Relaxed structures from a DFT study of Al on Ge's site at the I3 (T2) stacking fault on (0001) in Ge (P63/mmc)

They can include metastable forms, forms that only their symmetry keeps from distorting, and reference structures, such as a clean host or a free molecule. Many lattices were held, and may come from another functional. Learned potentials proposed many of the starting structures, and made any amorphous part.

The perfect crystal (Ge), relaxed in r2SCAN with the lattice free:
{"group": "P6_3/mmc", "cell": {"a": 4.0, "c": 6.608}, "sites": [["Ge", "4f", "1/3", "2/3", 0.563]]}

A periodic cell with the fault and no guest (Ge), relaxed in r2SCAN:
{"group": "P-6m2", "cell": {"a": 4.0, "c": 26.379}, "sites": [["Ge", "2g", 0, 0, 0.2026], ["Ge", "2g", 0, 0, 0.2964], ["Ge", "2g", 0, 0, 0.4531], ["Ge", "2h", "1/3", "2/3", 0.047], ["Ge", "2i", "2/3", "1/3", 0.0783], ["Ge", "2i", "2/3", "1/3", 0.1713], ["Ge", "2i", "2/3", "1/3", 0.3279], ["Ge", "2i", "2/3", "1/3", 0.4216]]}

A periodic cell with the fault and a point defect at one site (1 Al and 191 Ge atoms, charge -1), relaxed in r2SCAN:
192
Lattice="11.9986 -6.9274 0 0 13.8548 0 0 0 26.3789" pbc="T T T"
Ge 5.999 -3.463 0.023
Ge 10 -3.463 0.023
Ge 0 0 0.023
Ge 4 0 0.024
Ge 8 0 0.023
Ge 2 3.464 0.024
Ge 6 3.464 0.024
Ge 9.999 3.464 0.023
Ge 0.001 6.927 0.023
Ge 4 6.928 0.023
Ge 7.999 6.927 0.023
Ge 2.001 10.392 0.023
Ge 5.999 -3.462 2.493
Ge 10 -3.463 2.493
Ge 0.001 0 2.495
Ge 4 0.001 2.495
Ge 7.999 0 2.495
Ge 2.001 3.464 2.495
Ge 6 3.464 2.495
Ge 9.999 3.464 2.493
Ge 0.001 6.926 2.493
Ge 4 6.927 2.495
Ge 7.999 6.927 2.493
Ge 2.001 10.392 2.493
Ge 9.997 -5.773 3.325
Ge 3.999 -2.309 3.328
Ge 7.999 -2.311 3.325
Ge 2 1.154 3.33
Ge 5.999 1.154 3.33
Ge 10 1.154 3.325
Ge 0 4.617 3.328
Ge 3.999 4.618 3.33
Ge 7.998 4.618 3.328
Ge 1.999 8.083 3.325
Ge 6 8.083 3.325
Ge -0.001 11.544 3.325
Ge 4 -2.307 5.8
Ge 8.001 -2.312 5.795
Ge 2 1.154 5.802
Ge 6 1.154 5.802
Ge 10.002 1.154 5.795
Ge 0.003 4.617 5.8
Ge 4 4.618 5.802
Ge 7.997 4.617 5.8
Ge 1.999 8.084 5.795
Ge 6.001 8.084 5.795
Ge 9.996 8.082 5.795
Ge -0.001 11.543 5.795
Ge 6.001 -3.462 6.631
Ge 10.002 -3.464 6.632
Ge 4.001 0.001 6.639
Ge 8.006 -0.003 6.623
Ge 2.001 3.464 6.639
Ge 6.001 3.464 6.639
Ge 9.999 3.463 6.631
Ge 0.003 6.927 6.631
Ge 4.001 6.934 6.623
Ge 7.999 6.927 6.631
Ge 11.994 6.924 6.623
Ge 2.001 10.393 6.632
Ge 6 -3.461 9.106
Ge 10.002 -3.465 9.107
Ge 4 0.009 9.114
Ge 8.003 -0.002 9.092
Ge 2.008 3.459 9.114
Ge 5.992 3.459 9.114
Ge 9.997 3.462 9.107
Ge 0.003 6.926 9.106
Ge 4 6.931 9.092
Ge 7.997 6.926 9.107
Ge 11.995 6.925 9.092
Ge 2 10.394 9.107
Ge 3.999 -2.304 9.936
Ge 8.002 -2.309 9.93
Ge 1.982 1.144 9.941
Ge 6.016 1.144 9.941
Ge 9.999 1.15 9.93
Ge 0.005 4.615 9.935
Ge 4 4.637 9.941
Ge 7.994 4.615 9.935
Ge 11.995 4.619 9.93
Ge 2.001 8.084 9.93
Ge 5.996 8.084 9.93
Ge 9.997 8.078 9.93
Ge 4.001 -2.295 12.392
Ge 8.006 -2.316 12.386
Ge 2.008 1.159 12.384
Ge 5.992 1.161 12.385
Ge 10.01 1.153 12.386
Ge 0.013 4.612 12.392
Ge 4.001 4.608 12.385
Ge 7.989 4.612 12.392
Ge 11.993 4.61 12.385
Ge 1.997 8.092 12.386
Ge 6.003 8.092 12.386
Ge 9.989 8.081 12.385
Ge 7.999 -4.618 13.205
Ge 11.997 -4.64 13.193
Ge 10.006 -1.159 13.202
Ge 6.019 -1.145 13.193
Al 3.999 2.309 13.217
Ge 8.001 2.288 13.193
Ge 2.018 5.784 13.193
Ge 5.982 5.785 13.193
Ge 9.992 5.769 13.202
Ge 0 9.236 13.205
Ge 3.999 9.245 13.202
Ge 1.98 12.71 13.193
Ge 7.999 -4.618 15.684
Ge 10.001 -1.156 15.681
Ge 1.997 -1.142 15.676
Ge 6 -1.142 15.676
Ge 0.009 2.301 15.676
Ge 4 2.309 15.684
Ge 7.989 2.301 15.677
Ge 2.011 5.768 15.676
Ge 5.987 5.768 15.676
Ge 9.996 5.771 15.681
Ge 0 9.236 15.684
Ge 3.999 9.239 15.681
Ge 10.004 -5.772 16.506
Ge 4 -2.302 16.5
Ge 7.995 -2.305 16.506
Ge 2.014 1.163 16.528
Ge 5.985 1.163 16.528
Ge 9.994 1.156 16.506
Ge 0.006 4.615 16.499
Ge 4 4.602 16.528
Ge 7.994 4.615 16.499
Ge 2.002 8.077 16.506
Ge 5.998 8.077 16.506
Ge 0.004 11.55 16.506
Ge 3.998 -2.306 18.956
Ge 7.999 -2.309 18.96
Ge 1.989 1.149 18.972
Ge 6.007 1.149 18.972
Ge 9.998 1.152 18.96
Ge 0.002 4.616 18.955
Ge 3.998 4.628 18.972
Ge 7.994 4.616 18.956
Ge 11.995 4.619 18.96
Ge 2 8.083 18.96
Ge 5.996 8.083 18.96
Ge 9.997 8.079 18.96
Ge 5.998 -3.462 19.787
Ge 10 -3.464 19.786
Ge 3.999 0.002 19.792
Ge 8.003 -0.003 19.799
Ge 2.001 3.463 19.792
Ge 5.997 3.463 19.792
Ge 9.996 3.463 19.786
Ge 0.001 6.926 19.786
Ge 3.999 6.933 19.799
Ge 7.997 6.926 19.786
Ge 11.993 6.925 19.8
Ge 1.999 10.393 19.786
Ge 6 -3.463 22.263
Ge 10 -3.464 22.262
Ge 4 -0.001 22.265
Ge 8.003 -0.002 22.27
Ge 1.999 3.465 22.265
Ge 6.001 3.465 22.265
Ge 9.998 3.464 22.262
Ge 0.001 6.927 22.262
Ge 4 6.932 22.27
Ge 7.999 6.927 22.262
Ge 11.996 6.926 22.271
Ge 2 10.392 22.262
Ge 9.996 -5.773 23.098
Ge 3.999 -2.31 23.098
Ge 7.999 -2.311 23.098
Ge 1.999 1.154 23.098
Ge 5.999 1.154 23.098
Ge 10 1.155 23.098
Ge -0.001 4.618 23.098
Ge 3.999 4.619 23.097
Ge 7.999 4.618 23.097
Ge 11.997 4.616 23.098
Ge 1.998 8.083 23.098
Ge 6 8.083 23.098
Ge 9.998 -5.773 25.569
Ge 3.999 -2.309 25.569
Ge 7.999 -2.31 25.569
Ge 2 1.154 25.569
Ge 5.999 1.154 25.569
Ge 9.999 1.154 25.569
Ge 0 4.618 25.569
Ge 3.999 4.618 25.569
Ge 7.999 4.618 25.568
Ge 1.999 8.082 25.569
Ge 5.999 8.082 25.569
Ge -0.001 11.545 25.569

A periodic cell with the fault and a point defect at one site (1 Al and 191 Ge atoms, charge -1), relaxed in r2SCAN:
192
Lattice="11.9986 -6.9274 0 0 13.8548 0 0 0 26.3789" pbc="T T T"
Ge 6.001 -3.463 0.023
Ge 10 -3.463 0.021
Ge 0.002 0 0.023
Ge 4.001 0 0.023
Ge 8.001 0 0.023
Ge 2.001 3.464 0.023
Ge 6.001 3.464 0.021
Ge 10 3.464 0.023
Ge 0.002 6.928 0.023
Ge 4.001 6.928 0.023
Ge 8 6.927 0.023
Ge 2.001 10.391 0.021
Ge 6.001 -3.464 2.494
Ge 9.999 -3.463 2.492
Ge 0.002 0.001 2.495
Ge 4 0.001 2.495
Ge 8.001 0 2.494
Ge 2.001 3.464 2.495
Ge 6.001 3.465 2.492
Ge 9.999 3.464 2.494
Ge 0.001 6.929 2.494
Ge 4.001 6.929 2.494
Ge 7.999 6.927 2.494
Ge 2.001 10.391 2.492
Ge 9.997 -5.772 3.324
Ge 7.999 -2.309 3.328
Ge 11.997 -2.308 3.324
Ge 2 1.155 3.331
Ge 6.001 1.155 3.324
Ge 9.999 1.155 3.328
Ge 4.001 4.619 3.324
Ge 7.999 4.618 3.328
Ge 2 8.082 3.328
Ge 5.999 8.082 3.329
Ge 0 11.544 3.324
Ge 4 11.544 3.324
Ge 9.997 -5.772 5.794
Ge 8 -2.31 5.801
Ge 11.997 -2.308 5.794
Ge 2 1.155 5.802
Ge 6.001 1.155 5.794
Ge 9.999 1.154 5.801
Ge 4.002 4.619 5.794
Ge 7.999 4.618 5.801
Ge 2 8.082 5.801
Ge 6 8.082 5.802
Ge 0 11.543 5.794
Ge 4 11.543 5.794
Ge 6 -3.463 6.633
Ge 10.001 -3.464 6.633
Ge 4.008 -0.004 6.623
Ge 7.999 0.001 6.633
Ge 2.001 3.473 6.623
Ge 5.999 3.464 6.633
Ge 10.001 3.464 6.633
Ge 0.001 6.927 6.632
Ge 4.001 6.927 6.633
Ge 8.001 6.928 6.633
Ge 11.992 6.923 6.622
Ge 2.001 10.392 6.633
Ge 5.993 -3.46 9.109
Ge 10.002 -3.466 9.11
Ge 0.016 0.009 9.09
Ge 3.983 0.009 9.09
Ge 7.993 0.002 9.109
Ge 2 3.445 9.09
Ge 5.996 3.461 9.109
Ge 10.005 3.467 9.109
Ge 0 6.92 9.108
Ge 3.999 6.92 9.109
Ge 8.005 6.93 9.109
Ge 2 10.395 9.11
Ge 10.009 -5.777 9.937
Ge 3.997 -2.299 9.937
Ge 7.999 -2.311 9.932
Ge 1.999 1.154 9.941
Ge 5.988 1.15 9.937
Ge 9.998 1.153 9.928
Ge 0.008 4.61 9.937
Ge 3.991 4.61 9.937
Ge 7.998 4.617 9.931
Ge 1.999 8.082 9.931
Ge 5.998 8.081 9.929
Ge 0.001 11.556 9.937
Ge 9.997 -5.752 12.396
Ge 7.992 -2.305 12.387
Ge 11.98 -2.318 12.395
Al 2 1.154 12.39
Ge 6.002 1.175 12.396
Ge 10 1.154 12.382
Ge 4.019 4.609 12.396
Ge 8.007 4.622 12.387
Ge 2 8.073 12.387
Ge 6 8.082 12.382
Ge 0.018 11.533 12.395
Ge 3.983 11.533 12.396
Ge 1.999 -1.151 13.208
Ge 5.987 -1.148 13.199
Ge 9.992 -1.146 13.202
Ge 0.002 2.307 13.208
Ge 3.996 2.306 13.207
Ge 8.011 2.309 13.202
Ge 11.994 2.299 13.202
Ge 2 5.758 13.199
Ge 6.006 5.782 13.202
Ge 10.01 5.779 13.199
Ge 4.003 9.225 13.203
Ge 7.988 9.237 13.203
Ge 11.985 -4.611 15.675
Ge 5.996 -1.153 15.68
Ge 9.998 -1.155 15.681
Ge 4.013 2.316 15.674
Ge 7.999 2.307 15.681
Ge 2 5.768 15.68
Ge 5.999 5.773 15.682
Ge 10.002 5.774 15.68
Ge -0.001 9.235 15.682
Ge 4 9.235 15.682
Ge 7.998 9.235 15.682
Ge 2 12.684 15.675
Ge 10 -5.772 16.514
Ge 3.999 -2.309 16.514
Ge 7.997 -2.308 16.507
Ge 2 1.154 16.489
Ge 5.999 1.156 16.514
Ge 9.999 1.154 16.51
Ge 0 4.617 16.514
Ge 4.001 4.616 16.514
Ge 8.002 4.619 16.507
Ge 2 8.079 16.507
Ge 6 8.081 16.51
Ge 0.002 11.545 16.514
Ge 1.999 1.154 18.945
Ge 4.002 -2.311 18.964
Ge 7.999 -2.31 18.961
Ge 6.002 1.152 18.964
Ge 9.999 1.153 18.963
Ge 0 4.621 18.964
Ge 3.999 4.621 18.964
Ge 7.998 4.617 18.961
Ge 11.995 4.616 18.964
Ge 2 8.081 18.961
Ge 5.999 8.081 18.963
Ge 9.996 8.079 18.964
Ge 6.002 -3.465 19.793
Ge 10 -3.465 19.79
Ge 0.003 0.001 19.787
Ge 3.997 0.001 19.787
Ge 8.001 -0.002 19.793
Ge 2 3.46 19.787
Ge 5.999 3.463 19.79
Ge 9.998 3.462 19.792
Ge 0.001 6.929 19.793
Ge 4 6.929 19.793
Ge 7.998 6.925 19.793
Ge 2 10.391 19.79
Ge 6.002 -3.464 22.266
Ge 10 -3.463 22.264
Ge 0.002 0 22.262
Ge 4.001 0 22.261
Ge 8.002 -0.001 22.266
Ge 2.001 3.464 22.261
Ge 6.001 3.464 22.264
Ge 9.999 3.464 22.265
Ge 0.002 6.929 22.266
Ge 4.001 6.929 22.266
Ge 8 6.927 22.266
Ge 2.001 10.391 22.264
Ge 10 -5.774 23.097
Ge 4 -2.309 23.096
Ge 8 -2.31 23.099
Ge 2.001 1.154 23.096
Ge 6 1.154 23.096
Ge 9.999 1.154 23.099
Ge 0.001 4.618 23.096
Ge 3.999 4.618 23.096
Ge 7.999 4.618 23.098
Ge 2 8.082 23.098
Ge 6 8.081 23.099
Ge 0 11.546 23.096
Ge 9.999 -5.773 25.568
Ge 4 -2.309 25.568
Ge 8 -2.309 25.569
Ge 2 1.154 25.568
Ge 6 1.154 25.568
Ge 9.999 1.154 25.569
Ge 0.001 4.618 25.568
Ge 3.999 4.618 25.568
Ge 7.999 4.618 25.569
Ge 2 8.082 25.569
Ge 6 8.082 25.57
Ge 0 11.546 25.568

A periodic cell with the fault and a point defect at one site (1 Al and 191 Ge atoms, charge -1), relaxed in r2SCAN:
192
Lattice="11.9986 -6.9274 0 0 13.8548 0 0 0 26.3789" pbc="T T T"
Ge 6.001 -3.464 0.024
Ge 9.999 -3.463 0.023
Ge 0.001 0 0.028
Ge 4 0 0.027
Ge 8 0 0.024
Ge 2 3.463 0.027
Ge 6.001 3.464 0.023
Ge 9.999 3.464 0.024
Ge 0.001 6.928 0.024
Ge 4 6.928 0.024
Ge 7.999 6.927 0.024
Ge 2.001 10.391 0.023
Ge 6.001 -3.464 2.495
Ge 9.999 -3.463 2.493
Ge 0.003 0.002 2.5
Ge 3.998 0.001 2.499
Ge 8 0 2.495
Ge 2.001 3.461 2.499
Ge 6.001 3.465 2.493
Ge 9.999 3.464 2.495
Ge 0.001 6.928 2.495
Ge 4 6.928 2.495
Ge 7.999 6.927 2.495
Ge 2.001 10.39 2.493
Ge 9.997 -5.772 3.326
Ge 7.999 -2.309 3.33
Ge 11.997 -2.309 3.325
Ge 2 1.154 3.345
Ge 6.001 1.155 3.325
Ge 9.999 1.154 3.328
Ge 4.001 4.619 3.325
Ge 7.999 4.618 3.33
Ge 2 8.082 3.33
Ge 5.999 8.082 3.328
Ge 0 11.543 3.326
Ge 4 11.543 3.325
Ge 10 -5.774 5.795
Ge 4.001 -2.308 5.795
Ge 8.002 -2.31 5.803
Ge 2 1.154 5.82
Ge 5.999 1.153 5.795
Ge 9.999 1.154 5.8
Ge 0.002 4.618 5.795
Ge 3.999 4.618 5.795
Ge 7.998 4.617 5.803
Ge 2 8.084 5.803
Ge 6 8.082 5.8
Ge -0.001 11.546 5.795
Ge 6 -3.464 6.631
Ge 10.003 -3.465 6.633
Ge 4.014 -0.007 6.638
Ge 8.001 0.001 6.632
Ge 2.001 3.479 6.638
Ge 5.997 3.462 6.633
Ge 10 3.463 6.632
Ge 0.001 6.927 6.631
Ge 4.002 6.928 6.632
Ge 8 6.929 6.632
Ge 11.987 6.92 6.638
Ge 2.001 10.395 6.633
Ge 10.012 -3.471 9.111
Ge 0.005 0.002 9.103
Ge 3.997 0.003 9.102
Ge 8.011 -0.001 9.108
Ge 11.995 0.009 9.108
Ge 2.001 3.459 9.102
Ge 5.988 3.457 9.111
Ge 9.993 3.454 9.109
Ge 4.005 6.938 9.108
Ge 7.988 6.926 9.109
Ge 2 10.405 9.111
Ge 6.006 10.382 9.108
Ge 4.018 -2.301 9.913
Ge 8.006 -2.314 9.922
Ge 6.001 1.133 9.914
Al 2 1.154 9.919
Ge 9.999 1.153 9.927
Ge 0.017 4.629 9.914
Ge 3.982 4.63 9.914
Ge 7.991 4.613 9.922
Ge 11.979 4.626 9.914
Ge 1.999 8.09 9.922
Ge 5.999 8.082 9.927
Ge 9.997 8.06 9.914
Ge 10.01 -5.769 12.373
Ge 3.992 -2.302 12.372
Ge 8 -2.309 12.378
Ge 2 1.155 12.367
Ge 5.99 1.159 12.372
Ge 10 1.155 12.381
Ge 0.003 4.607 12.372
Ge 3.999 4.608 12.372
Ge 8 4.619 12.378
Ge 2.001 8.082 12.378
Ge 6 8.083 12.38
Ge 0.009 11.553 12.373
Ge 8.005 -4.621 13.201
Ge 5.996 -1.152 13.2
Ge 10.005 -1.159 13.201
Ge 2 -1.137 13.219
Ge 0.016 2.299 13.22
Ge 3.984 2.3 13.219
Ge 7.994 2.306 13.201
Ge 2 5.769 13.2
Ge 5.994 5.77 13.201
Ge 10.003 5.775 13.2
Ge 0.001 9.243 13.201
Ge 3.999 9.243 13.2
Ge 8 -4.619 15.68
Ge 11.992 -4.614 15.69
Ge 5.999 -1.154 15.679
Ge 10 -1.155 15.679
Ge 4.007 2.313 15.689
Ge 7.999 2.309 15.68
Ge 2 5.771 15.679
Ge 5.999 5.773 15.68
Ge 10 5.773 15.679
Ge 0 9.237 15.68
Ge 3.999 9.237 15.679
Ge 2 12.691 15.69
Ge 9.998 -5.773 16.515
Ge 4.003 -2.31 16.515
Ge 7.999 -2.308 16.508
Ge 2.001 1.155 16.505
Ge 6.003 1.154 16.515
Ge 10 1.155 16.508
Ge 0.001 4.621 16.515
Ge 4.001 4.621 16.515
Ge 8.001 4.619 16.508
Ge 2.001 8.081 16.508
Ge 6 8.083 16.508
Ge -0.001 11.545 16.515
Ge 4.002 -2.311 18.965
Ge 7.999 -2.31 18.961
Ge 1.999 1.154 18.958
Ge 6.001 1.152 18.966
Ge 9.998 1.154 18.962
Ge 0 4.62 18.966
Ge 3.998 4.62 18.966
Ge 7.998 4.617 18.962
Ge 11.996 4.617 18.966
Ge 1.999 8.082 18.961
Ge 5.999 8.081 18.961
Ge 9.997 8.08 18.966
Ge 6.001 -3.465 19.793
Ge 9.999 -3.464 19.791
Ge 0.001 0 19.792
Ge 3.999 0 19.791
Ge 8.001 -0.001 19.793
Ge 2 3.462 19.791
Ge 5.999 3.463 19.791
Ge 9.998 3.463 19.793
Ge 0 6.929 19.793
Ge 4 6.929 19.793
Ge 7.998 6.927 19.793
Ge 2 10.391 19.791
Ge 6.001 -3.464 22.267
Ge 10 -3.464 22.266
Ge 0.001 0 22.266
Ge 4 0 22.265
Ge 8.001 0 22.266
Ge 2.001 3.464 22.265
Ge 6 3.464 22.266
Ge 9.999 3.463 22.267
Ge 0.001 6.928 22.267
Ge 4 6.928 22.266
Ge 7.999 6.927 22.267
Ge 2.001 10.391 22.265
Ge 9.999 -5.774 23.099
Ge 4 -2.309 23.099
Ge 7.999 -2.31 23.099
Ge 2 1.154 23.1
Ge 5.999 1.154 23.099
Ge 9.999 1.154 23.1
Ge 0 4.618 23.099
Ge 3.999 4.618 23.099
Ge 7.999 4.618 23.099
Ge 2 8.082 23.099
Ge 5.999 8.082 23.1
Ge 0 11.545 23.099
Ge 9.999 -5.774 25.571
Ge 3.999 -2.309 25.571
Ge 7.999 -2.309 25.569
Ge 1.999 1.154 25.571
Ge 5.998 1.154 25.571
Ge 9.999 1.154 25.571
Ge 0.001 4.618 25.571
Ge 3.999 4.618 25.571
Ge 7.999 4.618 25.57
Ge 2 8.082 25.569
Ge 5.999 8.082 25.57
Ge 0 11.546 25.571

A periodic cell with the fault and a point defect at one site (1 Al and 191 Ge atoms, charge -1), relaxed in r2SCAN:
192
Lattice="11.9986 -6.9274 0 0 13.8548 0 0 0 26.3789" pbc="T T T"
Ge 6 -3.463 0.027
Ge 10 -3.461 0.021
Ge 0.001 0.001 0.026
Ge 4.002 -0.001 0.021
Ge 8 0.001 0.025
Ge 2 3.466 0.021
Ge 6.001 3.464 0.027
Ge 9.998 3.464 0.021
Ge 0.001 6.927 0.027
Ge 4.001 6.928 0.025
Ge 7.999 6.926 0.021
Ge 2.003 10.391 0.021
Ge 5.998 -3.462 2.5
Ge 9.999 -3.461 2.491
Ge 0.001 0 2.496
Ge 4.003 0 2.491
Ge 8 0.001 2.498
Ge 2.001 3.467 2.491
Ge 6.003 3.466 2.5
Ge 9.998 3.463 2.49
Ge 0.001 6.925 2.5
Ge 4.001 6.928 2.498
Ge 7.998 6.927 2.49
Ge 2.003 10.39 2.491
Ge 9.992 -5.769 3.316
Ge 3.997 -2.307 3.334
Ge 7.999 -2.309 3.33
Ge 2.007 1.159 3.316
Ge 5.999 1.154 3.33
Ge 9.999 1.155 3.33
Ge 0 4.615 3.334
Ge 3.999 4.618 3.33
Ge 8.002 4.62 3.334
Ge 2 8.082 3.33
Ge 5.999 8.082 3.33
Ge 0 11.537 3.316
Ge 10.014 -5.782 5.779
Ge 3.994 -2.306 5.809
Ge 8.004 -2.312 5.803
Ge 1.985 1.146 5.779
Ge 5.994 1.152 5.803
Ge 9.999 1.16 5.803
Ge 0 4.612 5.809
Ge 3.995 4.615 5.803
Ge 8.005 4.622 5.809
Ge 1.999 8.087 5.803
Ge 6.004 8.08 5.803
Ge 0 11.563 5.779
Ge 5.999 -3.462 6.629
Ge 9.998 -3.476 6.635
Ge 0.002 0.001 6.629
Ge 3.99 0.009 6.636
Ge 8 0.001 6.63
Ge 2.003 3.451 6.636
Ge 6.002 3.466 6.629
Ge 10.012 3.469 6.635
Ge 0.001 6.926 6.629
Ge 4.001 6.928 6.63
Ge 8.011 6.936 6.635
Ge 1.989 10.397 6.636
Ge 5.992 -3.46 9.106
Ge 9.979 -3.473 9.116
Al -0.001 0 9.095
Ge 4.001 0.022 9.116
Ge 7.999 0 9.106
Ge 2.019 3.454 9.117
Ge 6.006 3.467 9.106
Ge 10.017 3.452 9.116
Ge 0 6.92 9.106
Ge 4 6.928 9.106
Ge 7.997 6.949 9.116
Ge 1.981 10.379 9.116
Ge 10.006 -5.778 9.926
Ge 3.987 -2.303 9.917
Ge 7.991 -2.302 9.924
Ge 1.991 1.149 9.925
Ge 9.995 1.145 9.924
Ge 6.009 1.156 9.924
Ge -0.001 4.605 9.917
Ge 4.006 4.626 9.924
Ge 8.009 4.624 9.917
Ge 2.002 8.072 9.924
Ge 5.989 8.084 9.924
Ge -0.001 11.555 9.925
Ge 9.982 -5.762 12.368
Ge 3.995 -2.306 12.374
Ge 7.996 -2.31 12.379
Ge 2.018 1.165 12.368
Ge 6.001 1.158 12.379
Ge 10.002 1.152 12.379
Ge 0.001 4.612 12.374
Ge 4.004 4.617 12.379
Ge 8.005 4.622 12.374
Ge 1.998 8.079 12.379
Ge 5.999 8.086 12.379
Ge 0 11.526 12.368
Ge 7.995 -4.616 13.218
Ge 5.996 -1.153 13.203
Ge 9.998 -1.158 13.203
Ge 1.991 -1.15 13.195
Ge 0 2.3 13.195
Ge 4.003 2.311 13.219
Ge 8.002 2.311 13.203
Ge 2 5.769 13.203
Ge 6.002 5.774 13.203
Ge 10.007 5.777 13.195
Ge 0 9.232 13.218
Ge 3.996 9.238 13.203
Ge 7.993 -4.615 15.691
Ge 1.999 -1.155 15.674
Ge 5.997 -1.154 15.681
Ge 9.998 -1.157 15.681
Ge 0 2.308 15.674
Ge 4.005 2.312 15.691
Ge 8.001 2.31 15.681
Ge 2 5.77 15.681
Ge 6.001 5.774 15.681
Ge 9.999 5.773 15.673
Ge 0 9.23 15.691
Ge 3.997 9.237 15.681
Ge 9.999 -5.773 16.507
Ge 3.997 -2.308 16.51
Ge 7.998 -2.306 16.514
Ge 2.001 1.155 16.507
Ge 6.003 1.155 16.514
Ge 9.998 1.152 16.514
Ge 0 4.616 16.509
Ge 4.002 4.621 16.514
Ge 8.002 4.62 16.509
Ge 2.002 8.079 16.514
Ge 5.997 8.082 16.514
Ge 0.001 11.546 16.507
Ge 9.999 -5.774 18.96
Ge 3.998 -2.309 18.962
Ge 7.998 -2.308 18.965
Ge 1.999 1.154 18.96
Ge 6 1.153 18.965
Ge 9.997 1.153 18.965
Ge -0.001 4.617 18.962
Ge 3.999 4.62 18.965
Ge 7.999 4.618 18.962
Ge 2.001 8.08 18.965
Ge 5.997 8.081 18.965
Ge -0.001 11.545 18.96
Ge 5.999 -3.464 19.791
Ge 9.999 -3.464 19.791
Ge 0 0 19.791
Ge 3.999 0.001 19.791
Ge 7.999 0 19.797
Ge 2 3.463 19.791
Ge 6 3.464 19.791
Ge 10 3.464 19.791
Ge 0 6.927 19.791
Ge 4 6.927 19.797
Ge 8 6.928 19.791
Ge 1.999 10.391 19.791
Ge 6.001 -3.463 22.265
Ge 10 -3.463 22.265
Ge 0.001 0 22.265
Ge 4.001 0.001 22.265
Ge 8 0 22.269
Ge 2.001 3.464 22.265
Ge 6 3.464 22.264
Ge 10 3.464 22.265
Ge 0.001 6.928 22.265
Ge 4.001 6.928 22.269
Ge 8 6.928 22.265
Ge 2.001 10.391 22.265
Ge 9.999 -5.773 23.099
Ge 4 -2.31 23.097
Ge 7.999 -2.31 23.099
Ge 2 1.154 23.099
Ge 6 1.155 23.099
Ge 10 1.154 23.099
Ge 0 4.619 23.097
Ge 4 4.618 23.099
Ge 7.999 4.618 23.097
Ge 1.999 8.082 23.099
Ge 6 8.083 23.099
Ge 0 11.546 23.099
Ge 9.999 -5.773 25.57
Ge 4.001 -2.31 25.568
Ge 7.998 -2.309 25.571
Ge 2 1.154 25.57
Ge 6 1.155 25.571
Ge 10 1.154 25.571
Ge 0 4.62 25.568
Ge 4.001 4.618 25.571
Ge 7.998 4.617 25.567
Ge 2 8.081 25.571
Ge 5.999 8.083 25.571
Ge 0 11.546 25.57
